Relaxed structures: amorphous Si20Se80

A learned potential made each cell by melting and quenching, and set its density. DFT then relaxed only the atoms.

A cell of the glass (64 Se and 16 Si atoms), relaxed in r2SCAN-D3:
80
Lattice="13.7976 0 0 0 13.7976 0 0 0 13.7976" pbc="T T T"
Se 12.727 1.786 0.039
Se 5.435 3.022 0.028
Se 3.575 8.21 0.353
Se 0.942 0.674 0.543
Si 3.345 3.668 0.671
Se 10.303 4.7 0.82
Se 6.941 6.139 0.799
Se 8.382 1.076 1.173
Se 8.713 11.22 1.217
Se 7.076 8.313 1.701
Se 1.435 10.575 1.764
Se 2.346 2.025 1.935
Se 8.308 4.745 2.059
Se 11.88 5.689 2.235
Si 2.705 8.78 2.371
Se 4.068 4.845 2.513
Se 11.069 7.865 2.566
Se 13.339 13.709 2.577
Se 10.06 0.597 2.781
Se 1.112 7.251 2.964
Si 2.31 5.518 3.813
Se 4.236 9.254 3.975
Se 0.747 3.923 4.139
Se 0.48 12.713 4.38
Se 8.894 0.101 4.73
Se 10.448 7.984 4.817
Se 4.977 0.301 4.878
Se 8.933 11.508 4.943
Se 8.26 7.145 4.96
Se 9.829 3.728 5.063
Se 5.825 2.406 5.393
Si 3.067 8.324 5.715
Se 1.267 0.676 5.756
Se 13.318 5.239 5.756
Se 3.373 6.055 5.775
Se 0.871 8.928 5.88
Se 8.458 5.198 6.268
Se 11.789 3.642 6.398
Se 3.306 13.59 6.429
Se 12.011 10.711 6.895
Se 9.647 11.036 7.07
Se 6.522 2.223 7.666
Se 3.873 9.204 7.664
Se 7.658 0.189 7.857
Si 1.613 9.543 7.95
Se 1.271 11.733 8.504
Se 11.958 0.066 8.794
Si 12.768 11.804 8.773
Se 0.28 2.386 8.88
Se 8.837 7.846 8.982
Se 1.409 4.459 9.19
Se 6.205 12.658 9.191
Se 10.969 6.866 9.268
Se 10.252 2.848 9.355
Se 0.739 8.073 9.453
Si 12.309 2.6 10.348
Si 10.422 4.901 10.327
Se 4.819 4.748 10.529
Se 12.132 10.747 10.713
Se 7.226 2.043 10.912
Si 2.74 3.877 10.927
Se 3.267 1.641 11.053
Si 0.214 9.543 11.121
Si 7.041 13.568 11.115
Si 8.295 7.416 11.151
Se 8.461 5.155 11.429
Se 6.082 7.815 11.513
Se 12.393 0.723 11.644
Si 5.194 2.764 11.576
Se 12.331 4.563 11.553
Se 9.14 12.896 11.658
Se 2.031 10.792 11.785
Se 6.274 10.099 12.187
Se 9.621 8.522 12.644
Se 1.91 4.625 12.975
Se 13.654 8.288 12.984
Se 5.924 13.064 13.055
Si 1.737 9.455 13.593
Si 7.882 9.504 13.731
Si 8.144 12.978 13.717

A cell of the glass (64 Se and 16 Si atoms), relaxed in r2SCAN-D3:
80
Lattice="13.7976 0 0 0 13.7976 0 0 0 13.7976" pbc="T T T"
Se 9.505 6.32 0.486
Se 9.866 12.03 0.452
Se 8.057 1.563 0.555
Se 3.174 8.118 1.193
Se 2.373 1.776 1.424
Se 7.757 5.199 1.563
Se 5.591 13.089 1.585
Si 9.413 0.102 1.661
Si 12.443 7.751 1.839
Se 7.708 9.564 1.813
Se 11.454 1.046 1.953
Si 8.596 3.155 2.1
Se 12.582 10.014 2.256
Se 4.646 6.75 2.412
Si 9.189 11.147 2.449
Se 10.834 3.303 2.452
Se 3.191 3.736 2.636
Se 10.539 6.771 2.614
Se 0.488 6.657 2.679
Se 4.274 11.634 2.879
Se 8.394 13.009 3.527
Se 7.189 2.613 3.818
Se 10.895 10.439 3.824
Se 7.585 8.358 3.857
Se 5.302 8.162 4.191
Se 3.325 13.189 4.326
Se 13.53 3.395 4.639
Se 3.527 3.005 4.812
Si 0.19 7.088 4.884
Se 7.928 4.098 5.519
Se 0.25 9.266 5.589
Si 1.65 3.949 5.737
Se 11.932 6.521 5.686
Se 5.189 13.691 5.682
Se 10.94 0.922 5.847
Se 2.007 6.199 5.94
Si 12.635 2.311 6.464
Si 12.422 8.39 6.93
Se 3.906 10.497 6.906
Se 7.881 2.704 7.406
Se 10.568 9.619 7.414
Se 0.547 1.175 7.461
Si 4.756 12.527 7.576
Si 10.047 2.016 7.663
Se 1.56 3.257 7.914
Se 11.563 3.685 7.95
Se 0.867 11.507 8.001
Se 6.78 12.582 8.634
Se 2.547 9.896 8.694
Se 6.071 7.844 8.906
Se 13.099 7.835 9.063
Se 3.478 13.614 9.116
Se 10.006 0.523 9.42
Si 10.958 8.539 9.408
Se 4.439 4.647 9.462
Se 9.73 6.621 9.695
Se 13.25 11.721 9.77
Si 5.48 13.571 10.235
Si 7.826 7.656 10.351
Si 5.118 6.543 10.538
Se 8.257 9.871 10.711
Se 6.314 1.837 10.789
Si 4.459 3.12 11.191
Se 10.57 9.89 11.209
Se 12.787 1.894 11.343
Se 13.433 4.153 11.274
Se 10.44 1.786 11.357
Se 2.498 1.929 11.361
Se 3.232 7.46 11.429
Se 0.886 12.389 11.593
Se 6.863 6.374 11.991
Se 5.477 12.128 11.969
Se 4.118 8.975 13.018
Se 4.493 4.101 13.247
Si 2.413 3.079 13.333
Se 0.528 9.146 13.315
Se 13.478 11.403 13.279
Se 0.522 4.4 13.438
Se 12.542 7.595 13.358
Se 4.295 13.557 13.507

A cell of the glass (64 Se and 16 Si atoms), relaxed in r2SCAN-D3:
80
Lattice="13.7976 0 0 0 13.7976 0 0 0 13.7976" pbc="T T T"
Si 3.998 4.334 0.209
Se 1.715 4.377 0.159
Se 0.587 1.156 0.408
Si 5.134 7.39 0.379
Se 11.365 8.181 0.45
Si 5.978 13.145 0.584
Se 3.021 8.272 0.716
Se 4.264 0.81 0.827
Se 9.887 9.879 1.196
Se 11.663 4.925 1.393
Se 7.857 8.903 1.645
Se 1.072 11.437 1.571
Se 7.877 13.583 1.743
Se 5.087 11.461 1.862
Se 6.095 6.378 2.185
Se 4.291 4.842 2.432
Se 12.256 3.063 2.682
Se 2.955 8.668 3.044
Se 8.476 3.577 3.051
Si 6.655 12.365 3.247
Se 2.163 2.298 3.454
Se 0.447 12.662 3.492
Se 10.55 0.447 3.929
Se 1.449 7.082 3.869
Se 2.402 0.037 4.036
Si 10.387 2.723 3.964
Se 13.243 8.278 4.37
Se 9.226 7.007 4.461
Se 7.97 10.948 4.465
Si 8.673 4.832 4.943
Se 5.654 13.529 4.935
Se 1.128 3.38 5.268
Se 5.392 8.128 5.407
Se 11.438 11.443 5.81
Se 10.374 3.719 6.016
Se 6.686 4.787 6.048
Se 2.964 10.618 6.073
Si 7.047 12.19 6.138
Si 10.399 13.459 6.056
Se 12.865 7.827 6.625
Se 2.765 4.193 6.711
Se 8.918 7.743 6.688
Si 6.761 6.958 6.793
Si 4.722 9.565 7.031
Se 0.858 13.315 7.344
Se 8.488 13.529 7.273
Se 11.704 0.665 7.626
Si 12.609 12.325 7.584
Se 5.276 1.578 7.946
Se 6.268 10.999 7.916
Se 0.141 9.449 8.009
Se 2.593 11.953 8.045
Se 3.116 2.358 8.188
Se 4.06 8.309 8.812
Se 6.119 7.092 9.007
Se 8.758 5.143 9.132
Se 12.4 10.781 9.241
Se 8.477 2.811 9.551
Se 6.281 2.355 9.993
Se 9.733 13.312 10.673
Se 12.768 1.177 10.789
Se 9.748 7.995 10.833
Si 9.672 5.72 11.148
Se 2.534 0.208 11.208
Se 11.671 4.672 11.429
Se 1.504 3.742 11.699
Se 1.3 12.063 11.77
Si 0.88 1.563 12.004
Se 11.705 8.592 11.991
Se 8.404 11.851 11.957
Se 6.262 12.836 12.141
Si 11.212 0.356 12.239
Se 4.82 5.858 12.507
Se 8.592 5.077 13.046
Se 5.116 2.529 13.209
Si 10.597 4.004 13.329
Se 6.692 8.839 13.341
Se 11.82 12.328 13.495
Se 10.216 1.783 13.733
Si 0.253 12.761 13.715

A cell of the glass (64 Se and 16 Si atoms), relaxed in r2SCAN-D3:
80
Lattice="13.7976 0 0 0 13.7976 0 0 0 13.7976" pbc="T T T"
Se 9.258 1.348 0.209
Se 13.249 3.371 0.773
Si 11.037 9.378 0.774
Se 1.635 3.668 1.264
Se 0.117 13.007 1.263
Si 4.686 7.977 1.558
Se 9.924 11.071 1.824
Se 6.602 9.135 2.005
Se 4.931 5.742 2.092
Se 11.697 5.943 2.057
Se 12.442 8.172 2.178
Se 9.904 2.37 2.274
Se 8.485 4.366 2.486
Se 0.001 11.013 2.605
Se 12.182 0.161 2.787
Se 3.75 1.534 2.887
Se 2.959 8.749 2.867
Se 4.023 11.836 3.071
Si 11.687 11.777 3.133
Se 5.276 0 3.699
Se 10.05 5.538 3.726
Si 5.551 10.256 3.701
Se 9.01 0.722 3.916
Se 1.848 1.248 4.275
Se 4.331 8.647 4.82
Se 7.31 11.244 4.769
Se 10.902 11.16 5.184
Se 1.976 4.818 5.274
Se 12.21 2.494 5.411
Se 0.52 9.492 5.444
Se 12.927 7.611 5.465
Se 8.469 2.137 5.649
Si 2.268 2.765 5.98
Si 12.828 10.99 6.364
Se 0.408 12.807 6.433
Se 4.422 2.419 6.687
Si 13.113 0.976 6.932
Si 10.483 2.303 6.856
Si 6.479 11.06 6.9
Se 4.566 12.231 7.062
Se 9.621 8.015 7.256
Se 6.734 5.103 7.52
Se 3.029 5.91 7.506
Se 6.119 8.873 7.459
Se 13.085 6.756 7.645
Se 1.037 2.101 7.897
Si 4.615 4.306 7.952
Se 11.212 0.546 8.137
Se 10.157 4.201 8.099
Se 8.301 11.545 8.208
Si 8.136 9.269 8.435
Si 11.553 8.237 8.457
Se 12.304 10.419 8.522
Se 7.33 1.552 8.702
Si 8.024 3.779 8.843
Se 2.45 9.309 8.813
Se 3.763 11.27 9.097
Se 3.552 7.449 9.652
Se 4.187 3.779 10.191
Se 11.391 7.44 10.589
Se 7.754 8.705 10.611
Se 0.496 12.783 10.844
Se 2.307 0.478 10.893
Se 6.781 0.987 10.938
Se 7.906 4.434 11.024
Si 6.049 3.111 11.325
Si 9.826 8.813 11.521
Se 1.859 11.039 11.644
Se 10.536 10.975 11.681
Se 5.543 6.662 12.387
Se 10.707 2.49 12.559
Se 12.825 1.615 12.859
Se 12.385 10.246 12.955
Se 2.578 0.522 13.19
Se 2.339 5.013 13.181
Se 4.054 8.329 13.187
Se 5.628 3.096 13.571
Se 9.488 7.985 13.633
Si 4.553 5.113 13.73
Se 2.428 11.938 13.748

A cell of the glass (64 Se and 16 Si atoms), relaxed in r2SCAN-D3:
80
Lattice="13.7976 0 0 0 13.7976 0 0 0 13.7976" pbc="T T T"
Se 9.18 4.279 0.244
Se 2.643 7.089 0.209
Se 6.687 7.17 0.548
Se 8.298 11.67 0.907
Se 11.408 13.712 0.872
Se 12.738 1.868 1.004
Se 5.782 5.083 1.131
Se 10.282 7.631 1.408
Se 7.695 1.66 1.668
Se 2.439 2.868 1.898
Se 5.031 12.748 2.089
Si 7.24 13.312 2.134
Se 0.803 12.197 2.238
Se 2.711 8.103 2.293
Si 12.402 12.701 2.648
Si 9.053 11.29 3.034
Se 0.462 8.516 3.054
Se 11.273 10.76 3.143
Se 4.34 2.5 3.179
Si 12.774 2.24 3.257
Se 0.777 3.655 3.413
Se 7.84 9.493 3.756
Se 4.343 0.286 3.908
Si 1.026 10.594 3.851
Se 8.377 13.184 4.113
Se 11.096 3.331 4.302
Se 11.882 5.591 4.293
Se 12.359 0.334 4.439
Se 8.304 5.706 4.476
Se 4.84 6.528 4.619
Se 3.175 10.458 4.702
Se 3.291 5.094 5.747
Si 10.191 6.201 5.674
Se 13.705 11.006 5.805
Si 8.592 9.273 5.908
Si 6.668 6.22 5.978
Se 10.702 8.394 6.013
Si 1.878 10.096 6.545
Se 0.604 3.82 6.897
Se 8.726 11.322 6.876
Se 1.041 1.548 6.971
Se 1.511 7.92 7.172
Se 7.041 8.164 7.154
Se 3.343 1.326 7.467
Se 6.286 4.534 7.481
Se 9.992 5.035 7.622
Se 4.134 5.428 7.891
Se 11.932 6.059 8.544
Se 2.706 10.913 8.502
Se 8.568 1.767 8.699
Se 9.489 10.48 9.022
Se 13.498 4.457 9.076
Si 1.638 8.982 9.174
Se 12.469 1.274 9.444
Se 6.949 0.299 9.535
Si 3.354 1.477 9.745
Se 13.258 9.359 9.764
Se 12.507 12.752 9.8
Se 10.154 12.364 10.097
Se 5.48 1.986 10.372
Se 9.384 3.014 10.468
Se 2.539 3.467 10.589
Se 2.807 7.633 10.587
Se 2.37 13.471 10.754
Se 6.696 5.087 11.317
Se 11.357 2.002 11.37
Se 9.541 7.379 11.767
Si 13.453 9.372 12.039
Se 5.915 7.635 12.143
Se 1.126 2.577 12.303
Si 2.989 8.85 12.556
Se 1.476 10.525 12.746
Se 13.189 7.25 12.834
Se 4.978 9.868 12.79
Se 2.407 0.728 12.872
Se 11.609 10.399 12.891
Si 7.01 4.054 13.232
Si 11.155 8.199 13.179
Se 6.441 1.852 13.405
Si 8.979 6.486 13.752

A cell of the glass (64 Se and 16 Si atoms), relaxed in r2SCAN-D3:
80
Lattice="13.7976 0 0 0 13.7976 0 0 0 13.7976" pbc="T T T"
Se 11.667 6.604 0.065
Se 1.404 0.891 0.203
Se 8.231 5.913 0.212
Se 12.105 12.706 0.312
Si 12.972 0.998 0.67
Si 7.794 8.007 0.998
Se 9.117 1.06 1.212
Se 9.455 9.537 1.301
Se 2.899 9.453 1.436
Se 4.387 12.992 1.389
Si 12.658 7.274 2.007
Si 2.492 0.241 2.118
Se 0.992 6.445 2.173
Si 8.051 5.528 2.46
Se 13.034 9.47 2.563
Si 3.487 11.313 2.638
Se 6.564 3.829 2.715
Se 12.608 1.749 2.797
Si 1.332 8.6 2.871
Si 10.534 0.769 2.983
Se 2.59 2.28 3.098
Se 7.315 7.564 3.189
Se 10.049 4.868 3.41
Se 1.687 12.424 3.534
Se 11.166 6.937 3.706
Se 10.864 12.411 3.665
Se 5.119 10.386 3.91
Se 9.504 1.915 4.681
Se 7.773 0.288 4.989
Se 6.621 3.694 5.101
Se 3.388 6.969 5.075
Se 1.787 8.79 5.096
Se 3.386 1.813 5.305
Si 9.414 12.572 5.431
Se 5.38 12.12 5.534
Se 4.39 3.869 5.751
Se 8.658 10.437 5.775
Se 5.361 7.609 6.036
Se 10.916 9.804 6.178
Se 0.367 4.696 6.382
Se 9.672 4.715 6.892
Se 0.038 11.728 7.058
Se 8.872 6.908 7.326
Se 10.332 13.288 7.402
Se 4.721 11.187 7.527
Se 0.561 2.735 7.604
Si 11.625 11.458 7.617
Se 1.187 6.138 8.063
Se 5.041 6.876 8.355
Se 6.795 10.48 8.558
Si 7.229 6.355 8.862
Se 9.493 3.83 9.039
Se 7.133 4.105 9.159
Se 12.831 3.334 9.324
Si 0.22 11.358 9.311
Se 1.628 9.571 9.411
Si 13.611 5.46 9.775
Se 11.825 10.968 9.835
Se 3.836 1.08 10.071
Se 11.823 6.785 10.303
Se 8.122 7.542 10.647
Se 5.875 10.509 10.719
Se 3.056 12.749 10.83
Se 0.727 13.038 10.776
Se 4.447 6.898 11.198
Se 5.689 1.48 11.363
Si 6.181 8.358 11.487
Se 10.744 1.191 11.633
Se 1.05 5.763 11.689
Se 2.006 9.521 11.742
Si 13.109 7.143 12.169
Se 8.712 12.088 12.488
Se 13.669 9.311 12.658
Se 9.929 10.115 12.877
Se 12.095 2.556 13.005
Se 3.459 3.936 13.26
Si 10.154 13.636 13.376
Se 5.068 2.261 13.524
Se 4.39 6.038 13.479
Se 6.077 9.016 13.689
